Relaxed structures from a DFT study of Ta((CH3)3CN)(N(CH3)2) adsorbed on Al-terminated Al3Ta(110)

They can include metastable forms and reference structures, such as a clean host or a free molecule. Learned potentials proposed many of the starting structures, and made any amorphous part.

A slab (Al66C6H15N2Ta19), relaxed in rev-vdW-DF2 with the first 48 atoms held:
108
Lattice="10.8783 0 0 -2.7196 12.8247 0 0 0 27.5" pbc="T T F"
Al 1.36 2.138 6
Al 4.079 2.138 6
Al 6.799 2.138 6
Al 9.518 2.138 6
Al -1.36 6.412 6
Al 1.36 6.412 6
Al 4.079 6.412 6
Al 6.799 6.412 6
Al -1.36 10.687 6
Al 1.36 10.687 6
Al 4.079 10.687 6
Al 6.799 10.687 6
Al 0 0 7.36
Ta 2.72 0 7.36
Al 5.439 0 7.36
Ta 8.159 0 7.36
Ta 0 4.275 7.36
Al 2.72 4.275 7.36
Ta 5.439 4.275 7.36
Al 8.159 4.275 7.36
Al 0 8.55 7.36
Ta 2.72 8.55 7.36
Al 5.439 8.55 7.36
Ta 8.159 8.55 7.36
Al 1.36 2.138 8.72
Al 4.079 2.138 8.72
Al 6.799 2.138 8.72
Al 9.518 2.138 8.72
Al -1.36 6.412 8.72
Al 1.36 6.412 8.72
Al 4.079 6.412 8.72
Al 6.799 6.412 8.72
Al -1.36 10.687 8.72
Al 1.36 10.687 8.72
Al 4.079 10.687 8.72
Al 6.799 10.687 8.72
Ta 0 0 10.079
Al 2.72 0 10.079
Ta 5.439 0 10.079
Al 8.159 0 10.079
Al 0 4.275 10.079
Ta 2.72 4.275 10.079
Al 5.439 4.275 10.079
Ta 8.159 4.275 10.079
Ta 0 8.55 10.079
Al 2.72 8.55 10.079
Ta 5.439 8.55 10.079
Al 8.159 8.55 10.079
Al 1.358 2.132 11.436
Al 4.084 2.146 11.44
Al 6.798 2.144 11.381
Al 9.519 2.141 11.406
Al -1.357 6.421 11.418
Al 1.361 6.413 11.422
Al 4.076 6.405 11.418
Al 6.799 6.413 11.417
Al -1.365 10.68 11.432
Al 1.361 10.693 11.438
Al 4.078 10.682 11.406
Al 6.797 10.679 11.385
Ta 2.718 0.012 12.745
Ta 0.007 4.274 12.794
Ta 5.451 4.252 12.796
Ta 2.713 8.556 12.796
Ta 8.147 8.563 12.795
Ta 5.435 12.823 12.771
Al 5.446 0.028 12.932
Al 2.727 4.231 13.036
Al 8.174 4.294 12.996
Al 5.423 8.527 12.997
Al -0.006 8.59 13.049
Al 8.148 12.792 12.956
Al 6.863 2.148 13.991
Al 9.521 2.133 14.046
Al 4.07 10.694 14.047
Al 6.737 10.662 13.994
Al 1.306 2.132 14.146
Al -1.36 6.42 14.06
Al 1.362 6.415 14.059
Al 4.081 6.402 14.06
Al 6.795 6.407 14.055
Al 1.378 10.726 14.135
Al 4.175 2.155 14.225
Al -1.435 10.651 14.197
Ta 2.694 0.053 15.413
N 3.975 1.368 15.991
H 7.898 12.648 16.133
N -1.316 11.306 16.155
H 4.486 3.972 16.616
H 0.133 9.817 16.623
H 6.446 2.408 16.684
C 8.314 11.836 16.749
H 7.55 11.037 16.827
C -0.784 10.252 17.047
H -1.53 9.445 17.169
H 6.254 0.726 17.253
C 4.412 1.896 17.288
H 2.913 3.482 17.3
C 5.937 1.766 17.422
C 4.004 3.374 17.406
H -2.377 12.224 17.767
H -0.552 10.66 18.047
H 4.012 0.016 18.318
H 2.637 1.172 18.33
C 3.735 1.08 18.403
H 6.268 2.083 18.424
H 4.306 3.784 18.382
H 4.037 1.431 19.402

A slab (Al66C6H15N2Ta19), relaxed in rev-vdW-DF2 with the first 48 atoms held:
108
Lattice="10.8783 0 0 -2.7196 12.8247 0 0 0 27.5" pbc="T T F"
Al 1.36 2.138 6
Al 4.079 2.138 6
Al 6.799 2.138 6
Al 9.518 2.138 6
Al -1.36 6.412 6
Al 1.36 6.412 6
Al 4.079 6.412 6
Al 6.799 6.412 6
Al -1.36 10.687 6
Al 1.36 10.687 6
Al 4.079 10.687 6
Al 6.799 10.687 6
Al 0 0 7.36
Ta 2.72 0 7.36
Al 5.439 0 7.36
Ta 8.159 0 7.36
Ta 0 4.275 7.36
Al 2.72 4.275 7.36
Ta 5.439 4.275 7.36
Al 8.159 4.275 7.36
Al 0 8.55 7.36
Ta 2.72 8.55 7.36
Al 5.439 8.55 7.36
Ta 8.159 8.55 7.36
Al 1.36 2.138 8.72
Al 4.079 2.138 8.72
Al 6.799 2.138 8.72
Al 9.518 2.138 8.72
Al -1.36 6.412 8.72
Al 1.36 6.412 8.72
Al 4.079 6.412 8.72
Al 6.799 6.412 8.72
Al -1.36 10.687 8.72
Al 1.36 10.687 8.72
Al 4.079 10.687 8.72
Al 6.799 10.687 8.72
Ta 0 0 10.079
Al 2.72 0 10.079
Ta 5.439 0 10.079
Al 8.159 0 10.079
Al 0 4.275 10.079
Ta 2.72 4.275 10.079
Al 5.439 4.275 10.079
Ta 8.159 4.275 10.079
Ta 0 8.55 10.079
Al 2.72 8.55 10.079
Ta 5.439 8.55 10.079
Al 8.159 8.55 10.079
Al 1.351 2.144 11.413
Al 4.069 2.148 11.408
Al 6.798 2.135 11.41
Al 9.512 2.132 11.416
Al -1.36 6.41 11.402
Al 4.083 6.402 11.42
Al 6.802 6.406 11.382
Al -1.351 10.687 11.416
Al 1.364 10.693 11.431
Al 4.08 10.695 11.449
Al 6.795 10.694 11.42
Al 1.35 6.418 11.467
Ta 2.76 8.549 12.72
Ta 2.702 0.011 12.781
Ta -0.024 4.274 12.769
Ta 5.436 4.284 12.802
Ta 8.171 8.542 12.783
Ta 5.418 12.811 12.799
Al 5.423 0.025 12.933
Al 10.859 0.004 12.996
Al 8.157 4.248 12.98
Al 2.697 4.3 13.017
Al 5.465 8.548 12.953
Al 0.032 8.554 13.089
Al 1.338 2.144 14.049
Al 4.055 2.148 14.047
Al 6.836 6.384 13.986
Al 9.5 6.394 14.04
Al 6.788 2.147 14.056
Al 9.5 2.135 14.052
Al -1.401 10.703 14.055
Al 6.781 10.696 14.071
Al 4.097 6.359 14.177
Al 4.023 10.731 14.22
Al 1.279 10.807 14.166
Al 1.274 6.322 14.256
Ta 2.613 8.47 15.296
N 2.543 10.517 15.645
H 5.67 8.447 15.958
N 4.043 7.071 16.106
H 4.652 0.297 16.288
H 6.403 0.036 16.511
C 5.31 7.638 16.611
H 2.652 5.582 16.733
H 6.095 6.857 16.665
C 2.688 12.643 16.931
C 2.447 11.134 17.01
H 0.272 11.32 16.957
C 3.588 6.044 17.075
H 4.358 5.256 17.175
H 4.517 10.635 17.485
H 5.175 8.041 17.63
H 0.852 9.779 17.642
C 1.051 10.863 17.588
H 5.347 0.274 17.933
C 3.512 10.5 17.916
H 3.325 9.418 18.038
H 3.422 6.491 18.071
H 0.962 11.284 18.602
H 3.501 10.958 18.917

A slab (Al66C6H15N2Ta19), relaxed in rev-vdW-DF2 with the first 48 atoms held:
108
Lattice="10.8783 0 0 -2.7196 12.8247 0 0 0 27.5" pbc="T T F"
Al 1.36 2.138 6
Al 4.079 2.138 6
Al 6.799 2.138 6
Al 9.518 2.138 6
Al -1.36 6.412 6
Al 1.36 6.412 6
Al 4.079 6.412 6
Al 6.799 6.412 6
Al -1.36 10.687 6
Al 1.36 10.687 6
Al 4.079 10.687 6
Al 6.799 10.687 6
Al 0 0 7.36
Ta 2.72 0 7.36
Al 5.439 0 7.36
Ta 8.159 0 7.36
Ta 0 4.275 7.36
Al 2.72 4.275 7.36
Ta 5.439 4.275 7.36
Al 8.159 4.275 7.36
Al 0 8.55 7.36
Ta 2.72 8.55 7.36
Al 5.439 8.55 7.36
Ta 8.159 8.55 7.36
Al 1.36 2.138 8.72
Al 4.079 2.138 8.72
Al 6.799 2.138 8.72
Al 9.518 2.138 8.72
Al -1.36 6.412 8.72
Al 1.36 6.412 8.72
Al 4.079 6.412 8.72
Al 6.799 6.412 8.72
Al -1.36 10.687 8.72
Al 1.36 10.687 8.72
Al 4.079 10.687 8.72
Al 6.799 10.687 8.72
Ta 0 0 10.079
Al 2.72 0 10.079
Ta 5.439 0 10.079
Al 8.159 0 10.079
Al 0 4.275 10.079
Ta 2.72 4.275 10.079
Al 5.439 4.275 10.079
Ta 8.159 4.275 10.079
Ta 0 8.55 10.079
Al 2.72 8.55 10.079
Ta 5.439 8.55 10.079
Al 8.159 8.55 10.079
Al 1.36 2.149 11.44
Al 4.077 2.142 11.433
Al 6.789 2.133 11.421
Al 9.52 2.144 11.417
Al -1.353 6.419 11.416
Al 1.363 6.414 11.415
Al 4.092 6.412 11.404
Al 6.809 6.414 11.412
Al -1.365 10.678 11.425
Al 4.079 10.685 11.403
Al 6.796 10.68 11.387
Al 1.369 10.691 11.465
Ta 2.68 0.005 12.709
Ta 0.018 4.273 12.804
Ta 5.461 4.278 12.773
Ta 2.749 8.537 12.773
Ta 8.169 8.566 12.796
Ta 5.423 12.816 12.784
Al 10.852 0.002 12.949
Al 2.736 4.305 12.926
Al 8.176 4.281 12.997
Al 5.456 8.526 12.975
Al 0.019 8.572 13.019
Al 2.681 12.823 13.145
Al 4.109 6.417 14.046
Al 6.82 6.416 14.05
Al 4.115 10.662 14.041
Al 6.785 10.667 13.998
Al 9.535 2.148 14.061
Al 6.836 2.153 14.066
Al -1.339 6.414 14.057
Al 1.382 6.422 14.062
Al 1.412 2.18 14.191
Al 4.16 2.275 14.179
Al -1.355 10.667 14.192
Al 1.467 10.55 14.261
Ta 0.211 12.761 15.264
N 2.819 1.984 15.63
H 10.786 0.014 15.934
N -1.245 11.398 16.108
H 3.389 4.592 16.313
C -2.464 12.054 16.623
H 4.802 3.589 16.719
H 1.045 3.751 16.737
H 0.074 9.852 16.741
H 7.595 11.32 16.748
C 2.874 2.592 17.004
C 3.77 3.834 17.015
C -0.822 10.378 17.095
H -1.633 9.642 17.247
H 0.779 2.125 17.417
C 1.455 2.994 17.424
H -2.27 12.51 17.612
H 4.434 1.214 17.669
C 3.435 1.554 17.989
H 3.797 4.28 18.022
H 2.768 0.675 18.061
H -0.595 10.845 18.071
H 1.461 3.419 18.44
H 3.53 1.977 19.002
